Relaxed structures: MgAgGaSe3

In MgAgGaSe3, every Ag atom was replaced by Cu or Au. Each began in the structure of MgAgGaSe3, and the atoms and the lattice relaxed within its symmetry.

MgAgGaSe3 (Cm), relaxed in HSE06 (VASP):
{"group": "Cm", "cell": {"a": 13.806, "b": 4.084, "c": 6.045, "beta": 115.77}, "sites": [["Ag", "2a", 0.0006, 0, 0.0054], ["Ga", "2a", 0.1608, 0.5, 0.6785], ["Mg", "2a", 0.3286, 0, 0.3257], ["Se", "2a", 0.1687, 0, 0.4479], ["Se", "2a", 0.3192, 0.5, 0.0637], ["Se", "2a", 0.4999, 0, 0.7247]]}

MgCuGaSe3 (Cm), relaxed in HSE06 (VASP):
{"group": "Cm", "cell": {"a": 13.427, "b": 4.035, "c": 5.769, "beta": 115.41}, "sites": [["Cu", "2a", 0.4989, 0.5, 0.0069], ["Ga", "2a", 0.1593, 0.5, 0.6411], ["Mg", "2a", 0.3314, 0, 0.3299], ["Se", "2a", 0.0016, 0.5, 0.2411], ["Se", "2a", 0.1567, 0, 0.8917], ["Se", "2a", 0.3298, 0.5, 0.599]]}

MgAuGaSe3 (Cm), relaxed in HSE06 (VASP):
{"group": "Cm", "cell": {"a": 13.628, "b": 4.115, "c": 5.99, "beta": 115.7}, "sites": [["Au", "2a", 0.0161, 0, 0.0104], ["Ga", "2a", 0.1579, 0.5, 0.6831], ["Mg", "2a", 0.3227, 0, 0.313], ["Se", "2a", 0.1652, 0, 0.4508], ["Se", "2a", 0.3219, 0.5, 0.061], ["Se", "2a", 0.494, 0, 0.7276]]}

MgAuGaSe3 (Cm), held on the lattice of MgAgGaSe3, relaxed in HSE06 (VASP):
{"group": "Cm", "cell": {"a": 13.806, "b": 4.084, "c": 6.046, "beta": 115.77}, "sites": [["Au", "2a", 0.022, 0, 0.0141], ["Ga", "2a", 0.1566, 0.5, 0.685], ["Mg", "2a", 0.3211, 0, 0.3124], ["Se", "2a", 0.1648, 0, 0.4518], ["Se", "2a", 0.3202, 0.5, 0.0578], ["Se", "2a", 0.4931, 0, 0.7247]]}
